Relaxed crystal structures

FeO(OH) (Pmn21), relaxed in r2SCAN+U:
{"group": "Pmn2_1", "cell": {"a": 3.011, "b": 4.457, "c": 4.967}, "sites": [["Fe", "2a", 0, 0.2197, 0], ["O", "2a", 0, 0.0068, 0.3399], ["O", "2a", 0, 0.4955, 0.6447], ["H", "2a", 0, 0.3199, 0.5202]]}

Ca4Fe9O17 (P1), relaxed in r2SCAN+U:
{"group": "P1", "cell": {"a": 6.037, "b": 6.038, "c": 11.392, "alpha": 82.4, "beta": 89.9, "gamma": 60.07}, "sites": [["Ca", "1a", 0, 0, 0], ["Ca", "1a", 0.0794, 0.8406, 0.4935], ["Ca", "1a", 0.3328, 0.3311, 0.007], ["Ca", "1a", 0.7456, 0.5093, 0.4846], ["Fe", "1a", 0.0383, 0.2578, 0.2458], ["Fe", "1a", 0.286, 0.9204, 0.7461], ["Fe", "1a", 0.2927, 0.422, 0.7381], ["Fe", "1a", 0.373, 0.584, 0.2466], ["Fe", "1a", 0.4103, 0.179, 0.4742], ["Fe", "1a", 0.6653, 0.6635, 0.0177], ["Fe", "1a", 0.7035, 0.9211, 0.2449], ["Fe", "1a", 0.7909, 0.9202, 0.7466], ["Fe", "1a", 0.7945, 0.4183, 0.7545], ["O", "1a", 0.0117, 0.9491, 0.2448], ["O", "1a", 0.1153, 0.1861, 0.423], ["O", "1a", 0.1333, 0.7207, 0.8404], ["O", "1a", 0.1474, 0.2139, 0.8413], ["O", "1a", 0.3678, 0.2343, 0.223], ["O", "1a", 0.3804, 0.6508, 0.0715], ["O", "1a", 0.3917, 0.4931, 0.4216], ["O", "1a", 0.4424, 0.1174, 0.6478], ["O", "1a", 0.4416, 0.6259, 0.6517], ["O", "1a", 0.6364, 0.2288, 0.8409], ["O", "1a", 0.6376, 0.7241, 0.8445], ["O", "1a", 0.6866, 0.9316, 0.0689], ["O", "1a", 0.7004, 0.9065, 0.4245], ["O", "1a", 0.7275, 0.5809, 0.2706], ["O", "1a", 0.9342, 0.12, 0.6528], ["O", "1a", 0.9456, 0.6113, 0.6526], ["O", "1a", 0.962, 0.3522, 0.0686]]}

NaFeO2 (P63/mmc), relaxed in r2SCAN+U:
{"group": "P6_3/mmc", "cell": {"a": 3.022, "c": 10.811}, "sites": [["Na", "2d", "2/3", "1/3", 0.25], ["Fe", "2a", 0, 0, 0], ["O", "4f", "1/3", "2/3", 0.1008]]}
